Relaxed structures: Fm-3m Rh(110) on Pna21 ZnSiN2(010)

8 cells of Rh(110) on 3 of ZnSiN2(010), with [1-10] along [100]; the film is strained by −0.8% and −2.6% in the plane and +1.2% along its normal. The learned potential PET-MAD placed the film on the substrate, for up to three pairs of terminations. DFT then relaxed up to 6 Å on each side of the interface, with the rest of the substrate held and the rest of the film rigid, and the same atoms of each slab alone.

The strained slab of Fm-3m Rh(110) alone (Rh72), relaxed in r2SCAN+rVV10:
72
Lattice="0 5.2289 0 -15.0559 0 0 0 0 24" pbc="T T F"
Rh -11.782 2.386 6.702
Rh -8.018 2.386 6.702
Rh -4.254 2.386 6.702
Rh -0.49 2.386 6.702
Rh -11.782 5.001 6.702
Rh -8.018 5.001 6.702
Rh -4.254 5.001 6.702
Rh -0.49 5.001 6.702
Rh -13.664 1.079 7.945
Rh -9.9 1.079 7.945
Rh -6.136 1.079 7.945
Rh -2.372 1.079 7.945
Rh -13.664 3.694 7.945
Rh -9.9 3.694 7.945
Rh -6.136 3.694 7.945
Rh -2.372 3.694 7.945
Rh -11.782 2.386 9.298
Rh -8.018 2.386 9.298
Rh -4.254 2.386 9.298
Rh -0.49 2.386 9.298
Rh -11.782 5.001 9.298
Rh -8.018 5.001 9.298
Rh -4.254 5.001 9.298
Rh -0.49 5.001 9.298
Rh -13.664 1.08 10.677
Rh -9.9 1.08 10.677
Rh -6.136 1.08 10.677
Rh -2.372 1.08 10.677
Rh -13.664 3.694 10.677
Rh -9.9 3.694 10.677
Rh -6.136 3.694 10.677
Rh -2.372 3.694 10.677
Rh -11.782 2.387 12.012
Rh -8.018 2.387 12.012
Rh -4.255 2.387 12.012
Rh -0.49 2.387 12.012
Rh -11.782 5.002 12.012
Rh -8.018 5.002 12.012
Rh -4.255 5.002 12.012
Rh -0.49 5.002 12.012
Rh -13.664 1.079 13.317
Rh -9.9 1.079 13.317
Rh -6.136 1.079 13.317
Rh -2.372 1.079 13.317
Rh -13.664 3.694 13.317
Rh -9.9 3.694 13.317
Rh -6.136 3.694 13.317
Rh -2.372 3.694 13.317
Rh -11.78 2.387 14.695
Rh -8.016 2.387 14.695
Rh -4.252 2.387 14.695
Rh -0.488 2.387 14.695
Rh -11.78 5.001 14.695
Rh -8.016 5.001 14.695
Rh -4.252 5.001 14.695
Rh -0.488 5.001 14.695
Rh -13.662 1.077 16.066
Rh -9.898 1.077 16.066
Rh -6.134 1.077 16.066
Rh -2.37 1.077 16.066
Rh -13.662 3.691 16.066
Rh -9.898 3.691 16.066
Rh -6.134 3.691 16.066
Rh -2.37 3.691 16.066
Rh -11.778 2.384 17.297
Rh -8.014 2.384 17.297
Rh -4.25 2.384 17.297
Rh -0.486 2.384 17.297
Rh -11.778 4.998 17.297
Rh -8.014 4.998 17.297
Rh -4.25 4.998 17.297
Rh -0.486 4.998 17.297

The interface (N72Rh72Si36Zn36), relaxed in r2SCAN+rVV10:
216
Lattice="0 5.2289 0 -15.0559 0 0 0 0 43.2" pbc="T T F"
N -14.305 2.886 6.657
N -9.287 2.886 6.657
N -4.268 2.886 6.657
Zn -10.141 4.562 6.969
Zn -5.123 4.562 6.969
Zn -0.104 4.562 6.969
N -12.053 4.673 7.042
N -7.034 4.673 7.042
N -2.015 4.673 7.042
Si -12.77 3.154 7.142
Si -7.751 3.154 7.142
Si -2.733 3.154 7.142
N -12.053 2.047 8.228
N -7.035 2.047 8.228
N -2.016 2.047 8.228
Zn -10.044 2.131 8.335
Zn -5.026 2.131 8.335
Zn -0.007 2.131 8.335
Si -12.558 0.385 8.399
Si -7.54 0.385 8.399
Si -2.521 0.385 8.399
N -14.292 0.284 8.574
N -9.273 0.284 8.574
N -4.255 0.284 8.574
N -11.782 4.958 9.822
N -6.764 4.958 9.822
N -1.745 4.958 9.822
Zn -12.55 3.071 10.01
Zn -7.531 3.071 10.01
Zn -2.512 3.071 10.01
Si -10.041 4.846 9.984
Si -5.022 4.846 9.984
Si -0.004 4.846 9.984
N -14.583 3.169 10.131
N -9.564 3.169 10.131
N -4.546 3.169 10.131
N -14.578 0.561 11.374
N -9.56 0.561 11.374
N -4.541 0.561 11.374
Zn -12.547 0.439 11.549
Zn -7.528 0.439 11.549
Zn -2.51 0.439 11.549
Si -10.038 2.233 11.53
Si -5.019 2.233 11.53
Si 0 2.233 11.53
N -11.776 2.323 11.697
N -6.757 2.323 11.697
N -1.739 2.323 11.697
N -14.285 2.906 12.931
N -9.267 2.906 12.931
N -4.248 2.906 12.931
Si -12.55 2.994 13.095
Si -7.531 2.994 13.095
Si -2.513 2.994 13.095
Zn -10.037 4.792 13.091
Zn -5.018 4.792 13.091
Zn 0 4.792 13.091
N -12.071 4.665 13.262
N -7.052 4.665 13.262
N -2.033 4.665 13.262
N -12.071 2.051 14.488
N -7.052 2.051 14.488
N -2.033 2.051 14.488
Si -12.55 0.38 14.655
Si -7.531 0.38 14.655
Si -2.513 0.38 14.655
Zn -10.037 2.178 14.659
Zn -5.018 2.178 14.659
Zn 0 2.178 14.659
N -14.285 0.291 14.819
N -9.267 0.291 14.819
N -4.248 0.291 14.819
N -11.776 4.938 16.053
N -6.757 4.938 16.053
N -1.739 4.938 16.053
Zn -12.546 3.051 16.213
Zn -7.528 3.051 16.213
Zn -2.509 3.051 16.213
Si -10.041 4.849 16.217
Si -5.022 4.849 16.217
Si -0.003 4.849 16.217
N -14.58 3.178 16.384
N -9.561 3.178 16.384
N -4.543 3.178 16.384
N -14.58 0.563 17.61
N -9.561 0.563 17.61
N -4.543 0.563 17.61
Zn -12.546 0.436 17.781
Zn -7.528 0.436 17.781
Zn -2.509 0.436 17.781
Si -10.041 2.235 17.777
Si -5.022 2.235 17.777
Si -0.003 2.235 17.777
N -11.776 2.323 17.941
N -6.757 2.323 17.941
N -1.739 2.323 17.941
N -14.283 2.902 19.179
N -9.277 2.905 19.181
N -4.243 2.913 19.175
Si -12.546 2.981 19.35
Si -7.541 3.002 19.32
Si -2.505 3.001 19.347
Zn -15.048 4.792 19.335
Zn -10.046 4.791 19.341
Zn -5.016 4.795 19.326
N -12.076 4.655 19.504
N -7.058 4.671 19.466
N -2.022 4.675 19.51
N -12.066 2.026 20.746
N -7.056 2.058 20.7
Si -7.544 0.39 20.843
N -2.021 2.068 20.752
Si -12.546 0.352 20.905
Si -2.505 0.394 20.903
Zn -15.045 2.172 20.895
Zn -10.034 2.163 20.922
Zn -5.026 2.194 20.895
N -4.24 0.317 21.035
N -14.289 0.286 21.08
N -9.271 0.276 21.073
N -6.729 4.914 22.185
N -11.746 4.887 22.283
N -1.766 4.934 22.32
Zn -7.58 3.083 22.387
Si -5.016 4.874 22.425
Zn -2.564 3.073 22.509
Si -10.007 4.838 22.521
Si -0.036 4.837 22.466
Zn -12.436 2.923 22.554
N -14.486 3.197 22.619
N -4.564 3.219 22.622
N -9.589 3.16 22.66
Zn -7.386 0.507 23.788
N -14.602 0.56 23.845
N -4.589 0.672 23.77
Zn -12.709 0.031 23.933
N -9.412 0.553 23.861
Si -0.033 2.215 23.898
Si -5.184 2.323 24.002
Zn -2.578 0.494 24.092
Si -9.883 2.208 24.127
N -1.721 2.312 24.12
N -6.907 2.402 24.087
N -11.648 2.167 24.329
Rh -8.2 3.063 25.637
Rh -0.631 0.514 25.808
Rh -8.443 0.445 25.936
Rh -4.532 0.547 25.886
Rh -0.789 3.154 25.865
Rh -12.031 3.415 25.854
Rh -11.977 0.846 25.995
Rh -4.492 3.226 25.973
Rh -13.922 1.948 27.224
Rh -6.404 1.889 27.203
Rh -2.645 1.902 27.213
Rh -6.414 4.502 27.179
Rh -2.616 4.535 27.197
Rh -13.926 4.555 27.187
Rh -10.114 1.955 27.253
Rh -10.199 4.535 27.256
Rh -8.287 0.602 28.54
Rh -4.52 0.613 28.521
Rh -0.738 0.622 28.516
Rh -8.257 3.228 28.52
Rh -0.762 3.235 28.523
Rh -12.052 0.632 28.59
Rh -12.056 3.248 28.554
Rh -4.512 3.214 28.609
Rh -13.937 1.923 29.926
Rh -10.152 1.921 29.933
Rh -6.401 1.916 29.918
Rh -2.625 1.915 29.918
Rh -13.933 4.536 29.916
Rh -10.159 4.531 29.931
Rh -6.399 4.536 29.912
Rh -2.63 4.54 29.91
Rh -12.044 0.612 31.275
Rh -8.28 0.612 31.275
Rh -4.516 0.612 31.275
Rh -0.752 0.612 31.275
Rh -12.044 3.227 31.275
Rh -8.28 3.227 31.275
Rh -4.516 3.227 31.275
Rh -0.752 3.227 31.275
Rh -13.925 1.919 32.58
Rh -10.161 1.919 32.58
Rh -6.397 1.919 32.58
Rh -2.633 1.919 32.58
Rh -13.925 4.533 32.58
Rh -10.161 4.533 32.58
Rh -6.397 4.533 32.58
Rh -2.633 4.533 32.58
Rh -12.042 0.612 33.958
Rh -8.278 0.612 33.958
Rh -4.514 0.612 33.958
Rh -0.75 0.612 33.958
Rh -12.042 3.226 33.958
Rh -8.278 3.226 33.958
Rh -4.514 3.226 33.958
Rh -0.75 3.226 33.958
Rh -13.923 1.916 35.329
Rh -10.159 1.916 35.329
Rh -6.395 1.916 35.329
Rh -2.631 1.916 35.329
Rh -13.923 4.531 35.329
Rh -10.159 4.531 35.329
Rh -6.395 4.531 35.329
Rh -2.631 4.531 35.329
Rh -12.04 0.609 36.56
Rh -8.276 0.609 36.56
Rh -4.512 0.609 36.56
Rh -0.748 0.609 36.56
Rh -12.04 3.223 36.56
Rh -8.276 3.223 36.56
Rh -4.512 3.223 36.56
Rh -0.748 3.223 36.56
